Relaxed surfaces of Y3MgLiAs4 (R3m)

Miller indices refer to the conventional cell with roughly a = 4.2 Å, c = 40.9 Å. A slab's termination, or an adsorbate's site, needn't be the most stable one. Unless it was free, the lattice is the bulk crystal's, which may come from another functional.

A (10-17) slab (16 As, 4 Li, 4 Mg and 12 Y atoms), relaxed in r2SCAN+rVV10 with the first 16 atoms held:
36
Lattice="4.1631 0 0 -2.0815 16.0181 0 0 0 26.4708" pbc="T T F"
As 0 9.824 11.192
Y 2.082 11.927 11.306
As 0 13.935 11.479
Y 0 0 11.606
As 2.082 2.007 11.78
Y 0 4.095 11.903
As 2.082 6.089 12.085
Li 0 7.405 12.685
Mg 0 10.197 13.786
As 2.082 11.717 14.26
Y 0 13.82 14.374
As 2.082 15.828 14.547
Y 2.082 1.894 14.674
As 0 3.9 14.848
Y 2.082 5.988 14.971
As 0 7.983 15.153
Mg 0 6.512 7.9
As 2.082 8.032 7.982
Y 0 10.114 8.389
As 2.082 12.095 8.368
As 0 0.121 8.66
Y 0 14.142 8.683
As 0 4.131 8.883
Y 2.082 2.132 8.957
Li 2.082 5.388 9.62
Mg 2.082 8.267 10.64
Li 2.082 9.334 15.8
Mg 2.082 12.1 16.941
As 0 13.658 17.372
Y 2.082 15.708 17.354
As 2.082 1.686 17.618
Y 0 3.761 17.644
As 2.082 5.756 17.925
Y 0 7.865 17.954
As 2.082 9.837 18.324
Li 0 11.18 18.893

A (11-20) slab (20 As, 5 Li, 5 Mg and 15 Y atoms), relaxed in r2SCAN+rVV10:
45
Lattice="7.2107 0 0 2.4036 13.6312 0 0 0 23.6262" pbc="T T F"
Li 2.355 5.766 7.419
As 7.029 4.921 7.489
As 2.564 8.618 7.504
As 2.348 1.596 7.635
As 7.24 11.927 7.646
Mg 7.462 7.438 7.767
Y 4.732 3.279 7.869
Y 4.893 10.305 7.881
Y 9.611 13.623 7.909
Y 1.157 3.366 9.63
Mg 3.562 7.574 9.63
Y 8.431 10.285 9.646
As 3.543 4.963 9.671
Li 5.974 5.742 9.685
As 6.044 8.544 9.713
Y 5.993 13.626 9.703
As 5.979 1.648 9.767
As 3.622 11.919 9.769
Y 0 0.001 11.813
As 2.358 1.651 11.813
Y 4.725 3.379 11.813
As 7.159 4.936 11.813
Li 2.368 5.779 11.813
Mg 7.269 7.519 11.813
As 2.459 8.558 11.813
Y 4.872 10.27 11.813
As 7.242 11.913 11.813
As 5.979 1.648 13.859
Li 5.974 5.742 13.941
As 6.044 8.544 13.913
As 3.622 11.919 13.857
Y 5.993 13.626 13.923
Y 1.157 3.366 13.996
As 3.543 4.963 13.955
Mg 3.562 7.574 13.996
Y 8.431 10.285 13.98
Y 4.893 10.305 15.745
Y 9.611 13.623 15.717
Y 4.732 3.279 15.757
Mg 7.462 7.438 15.859
As 2.348 1.596 15.992
As 7.24 11.927 15.981
As 7.029 4.921 16.137
As 2.564 8.618 16.122
Li 2.355 5.766 16.207

A (1 0 -1 10) slab (16 As, 4 Li, 4 Mg and 12 Y atoms), relaxed in r2SCAN+rVV10 with the first 18 atoms held:
36
Lattice="4.1631 0 0 0 18.1724 0 0 0 24.6072" pbc="T T F"
As 2.082 6.083 10.354
Y 0 4.086 10.512
As 2.082 2.007 10.743
Li 0 7.481 10.723
Y 0 0 10.91
As 2.082 16.098 11.137
Mg 0 10.419 11.338
Y 0 14.089 11.306
As 2.082 11.997 11.548
As 0 8.467 13.059
Y 2.082 6.47 13.217
As 0 4.392 13.447
Li 2.082 9.865 13.428
Y 2.082 2.384 13.615
As 0 0.31 13.842
Mg 2.082 12.803 14.042
Y 2.082 16.474 14.01
As 0 14.381 14.253
As 0 3.54 7.69
Y 2.082 1.674 7.936
Li 2.082 4.914 7.945
As 0 17.737 8.013
Y 2.082 15.839 8.335
As 0 13.737 8.404
As 0 9.702 8.747
Y 2.082 11.824 8.733
Mg 2.082 8.23 8.913
Y 0 8.803 15.828
As 2.082 10.832 15.824
Li 0 12.107 16.104
Y 0 4.763 16.216
As 2.082 6.764 16.177
Y 0 0.771 16.609
As 2.082 2.723 16.574
Mg 0 15.518 16.62
As 2.082 16.893 17.005

A (0001) slab (4 As, 1 Li, 1 Mg and 3 Y atoms), relaxed in r2SCAN+rVV10 with the first 3 atoms held:
9
Lattice="4.1631 0 0 -2.0815 3.6053 0 0 0 27.1342" pbc="T T F"
As 0 0 12.043
Y 0 2.404 13.749
As 2.082 1.202 15.366
Mg 0 0 7.876
As 0 2.404 8.621
Y 2.082 1.202 10.524
Y 0 0 17.133
As 0 2.404 18.668
Li 2.082 1.202 19.543
